Relaxed structures: P63/mmc K3P(10-10) on R-3m MgAl2Se4(0001)

2 cells of K3P(10-10) on 9 of MgAl2Se4(0001), with [1-21-3] along [1-210]; the film is strained by +3.0% and +1.0% in the plane and −1.5% along its normal. The learned potential PET-MAD placed the film on the substrate, for up to three pairs of terminations. DFT then relaxed up to 6 Å on each side of the interface, with the rest of the substrate held and the rest of the film rigid, and the same atoms of each slab alone.

The interface (36 Al, 60 K, 18 Mg, 20 P and 72 Se atoms), relaxed in r2SCAN+rVV10:
206
Lattice="11.6225 0 0 -5.8112 10.0654 0 0 0 64" pbc="T T F"
Se 1.94 1.104 7.526
Se 5.815 1.104 7.526
Se 9.689 1.104 7.526
Se 0.003 4.459 7.526
Se 3.877 4.459 7.526
Se 7.752 4.459 7.526
Se -1.934 7.814 7.526
Se 1.94 7.814 7.526
Se 5.815 7.814 7.526
Al 0.003 2.222 8.585
Al 3.877 2.222 8.585
Al 7.751 2.222 8.585
Al -1.934 5.577 8.585
Al 1.94 5.577 8.585
Al 5.814 5.577 8.585
Al -3.872 8.932 8.585
Al 0.003 8.932 8.585
Al 3.877 8.932 8.585
Se 0.001 2.236 10.869
Se 3.875 2.236 10.869
Se 7.749 2.236 10.869
Se -1.936 5.591 10.869
Se 1.938 5.591 10.869
Se 5.812 5.591 10.869
Se -3.873 8.946 10.869
Se 0.001 8.946 10.869
Se 3.875 8.946 10.869
Mg 1.937 1.118 12.303
Mg 5.811 1.118 12.303
Mg 9.685 1.118 12.303
Mg 0 4.473 12.303
Mg 3.874 4.473 12.303
Mg 7.748 4.473 12.303
Mg -1.937 7.829 12.303
Mg 1.937 7.829 12.303
Mg 5.811 7.829 12.303
Se 0 0 13.735
Se 3.874 0 13.735
Se 7.748 0 13.735
Se -1.937 3.355 13.735
Se 1.937 3.355 13.735
Se 5.811 3.355 13.735
Se -3.874 6.71 13.735
Se 0 6.71 13.735
Se 3.874 6.71 13.735
Al 0 0 16.02
Al 3.874 0 16.02
Al 7.748 0 16.02
Al -1.937 3.355 16.02
Al 1.937 3.355 16.02
Al 5.811 3.355 16.02
Al -3.874 6.71 16.02
Al 0 6.71 16.02
Al 3.874 6.71 16.02
Se 1.937 1.118 17.072
Se 5.811 1.118 17.072
Se 9.685 1.118 17.072
Se 0 4.473 17.072
Se 3.874 4.473 17.072
Se 7.748 4.473 17.072
Se -1.937 7.829 17.072
Se 1.937 7.829 17.072
Se 5.811 7.829 17.072
Se 0 0 20.39
Se 3.874 0 20.39
Se 7.748 0 20.39
Se -1.937 3.355 20.39
Se 1.937 3.355 20.39
Se 5.811 3.355 20.39
Se -3.874 6.71 20.39
Se 0 6.71 20.39
Se 3.874 6.71 20.39
Al 1.937 1.118 21.443
Al 5.811 1.118 21.443
Al 9.685 1.118 21.443
Al 0 4.473 21.443
Al 3.874 4.473 21.443
Al 7.748 4.473 21.443
Al -1.937 7.829 21.443
Al 1.937 7.829 21.443
Al 5.811 7.829 21.443
Se 1.937 1.118 23.727
Se 5.811 1.118 23.727
Se 9.685 1.118 23.727
Se 0 4.473 23.727
Se 3.874 4.473 23.727
Se 7.748 4.473 23.727
Se -1.937 7.829 23.727
Se 1.937 7.829 23.727
Se 5.811 7.829 23.727
Mg 0 0 25.16
Mg 3.874 0 25.16
Mg 7.748 0 25.16
Mg -1.937 3.355 25.16
Mg 1.937 3.355 25.16
Mg 5.811 3.355 25.16
Mg -3.874 6.71 25.16
Mg 0 6.71 25.16
Mg 3.874 6.71 25.16
Se 0.002 2.239 26.574
Se 3.873 2.235 26.599
Se 7.747 2.241 26.616
Se -1.934 5.592 26.598
Se 1.934 5.593 26.598
Se 5.811 5.593 26.576
Se -0.006 8.945 26.619
Se 3.876 8.945 26.614
Se -3.874 8.952 26.598
Al 5.827 5.57 28.849
Al 0.04 2.236 28.854
Al 3.885 2.242 28.881
Al 7.775 2.236 28.902
Al -1.89 5.569 28.877
Al 1.972 5.559 28.879
Al 0.008 8.921 28.902
Al 3.911 8.926 28.899
Al -3.846 8.958 28.878
Se 0.027 0.012 29.94
Se -1.899 3.348 29.942
Se 5.817 3.354 29.946
Se -3.846 6.711 29.888
Se 3.895 6.688 29.946
Se 1.943 10.049 29.928
Se 3.885 0.008 29.961
Se 1.947 3.345 29.953
Se 0.027 6.686 29.961
K 9.541 0.997 32.511
K 6.136 5.742 32.552
K -1.062 5.169 33.473
K -3.766 9.862 33.499
K 5.157 1.743 33.619
K 2.187 6.871 33.627
P 7.914 3.409 34.079
P 5.005 8.436 34.076
P -0.774 8.385 35.41
P 2.197 3.38 35.476
K 7.903 0.008 35.559
K -0.653 1.783 35.564
K -3.647 6.756 35.569
K 4.989 5.026 35.676
K 3.585 0.832 36.997
K 0.665 5.872 36.991
K 7.969 3.374 37.193
K 5.05 8.431 37.189
P 9.409 0.856 38.703
P 6.503 5.889 38.703
K 0.663 2.51 38.764
K 3.623 4.238 38.766
K -2.243 7.543 38.764
K 0.718 9.271 38.766
P 3.594 0.866 40.419
K 6.473 2.503 40.358
K -2.19 4.24 40.358
P 0.689 5.898 40.419
K 3.568 7.536 40.358
K -5.096 9.273 40.358
K 9.4 0.851 41.944
K 6.495 5.884 41.944
K 2.134 3.372 41.995
K -0.772 8.405 41.995
P 7.956 3.373 43.517
P 5.05 8.405 43.517
K 5.076 1.722 43.581
K -0.79 5.026 43.578
K 2.171 6.754 43.581
K -3.696 10.059 43.578
K -0.737 1.724 45.173
P 2.142 3.382 45.234
K 5.021 5.02 45.173
K -3.643 6.757 45.173
P -0.764 8.415 45.234
K 2.115 10.052 45.173
K 3.587 0.856 46.81
K 7.947 3.368 46.758
K 0.681 5.888 46.81
K 5.042 8.4 46.758
P 9.409 0.856 48.332
P 6.503 5.889 48.332
K 0.663 2.51 48.393
K 3.623 4.238 48.396
K -2.243 7.543 48.393
K 0.718 9.271 48.396
P 3.594 0.866 50.048
K 6.473 2.503 49.988
K -2.19 4.24 49.988
P 0.689 5.898 50.048
K 3.568 7.536 49.988
K -5.096 9.273 49.988
K 9.398 0.85 51.646
K 2.132 3.376 51.562
K 6.492 5.883 51.646
K -0.773 8.409 51.562
K 2.098 0.004 53.17
K 5.087 1.732 53.172
K -0.808 5.037 53.17
K 2.182 6.765 53.172
P 7.956 3.376 53.251
P 5.05 8.408 53.251
P 2.13 3.395 54.76
P -0.776 8.428 54.76
K -0.67 1.776 54.92
K 4.938 4.997 54.924
K -3.575 6.808 54.92
K 2.032 10.03 54.924
K 3.593 0.878 56.468
K 0.688 5.91 56.468

The strained slab of P63/mmc K3P(10-10) alone (60 K and 20 P atoms), relaxed in r2SCAN+rVV10:
80
Lattice="11.6225 0 0 -5.8112 10.0654 0 0 0 38.4" pbc="T T F"
K 9.425 0.868 7.111
K 6.514 5.899 7.108
K 5.149 1.774 8.656
K -0.867 4.997 8.651
K 2.248 6.808 8.656
K -3.755 10.01 8.66
P 7.956 3.39 8.813
P 5.049 8.418 8.818
P 2.154 3.381 10.328
P -0.756 8.414 10.323
K 7.921 0.004 10.406
K -0.705 1.725 10.397
K 5.012 5.038 10.404
K -3.625 6.758 10.412
K 3.6 0.858 11.934
K 0.687 5.888 11.928
K 7.957 3.377 12.008
K 5.055 8.405 12.016
P 9.418 0.861 13.527
P 6.512 5.894 13.527
K 0.672 2.515 13.588
K 3.632 4.243 13.59
K -2.234 7.547 13.588
K 0.727 9.276 13.59
P 3.603 0.871 15.243
K 6.482 2.508 15.182
K -2.181 4.245 15.182
P 0.698 5.903 15.243
K 3.577 7.541 15.182
K -5.087 9.278 15.182
K 9.409 0.856 16.768
K 2.143 3.377 16.819
K 6.504 5.889 16.768
K -0.763 8.41 16.819
P 7.965 3.377 18.341
P 5.059 8.41 18.341
K 5.085 1.727 18.405
K -0.781 5.031 18.402
K 2.18 6.759 18.405
K -3.687 10.064 18.402
K -0.728 1.729 19.997
K 5.029 5.024 19.997
K -3.634 6.762 19.997
K 2.124 10.057 19.997
P 2.151 3.387 20.058
P -0.755 8.419 20.058
K 3.596 0.861 21.634
K 7.956 3.373 21.582
K 0.69 5.893 21.634
K 5.051 8.405 21.582
P 9.418 0.861 23.156
K 0.672 2.515 23.217
K 3.632 4.243 23.22
P 6.512 5.894 23.156
K -2.234 7.547 23.217
K 0.727 9.276 23.22
K 6.482 2.508 24.812
K -2.181 4.245 24.812
K 3.577 7.541 24.812
K -5.087 9.278 24.812
P 3.603 0.871 24.872
P 0.698 5.903 24.872
K 2.141 3.381 26.386
K -0.764 8.414 26.386
K 9.407 0.855 26.47
K 6.501 5.888 26.47
K 2.107 0.009 27.994
K 5.096 1.737 27.996
K -0.799 5.042 27.994
K 2.191 6.77 27.996
P 7.965 3.381 28.075
P 5.059 8.413 28.075
P 2.139 3.4 29.584
P -0.767 8.433 29.584
K -0.661 1.78 29.744
K 4.947 5.002 29.747
K -3.566 6.813 29.744
K 2.041 10.034 29.747
K 3.602 0.882 31.292
K 0.696 5.915 31.292
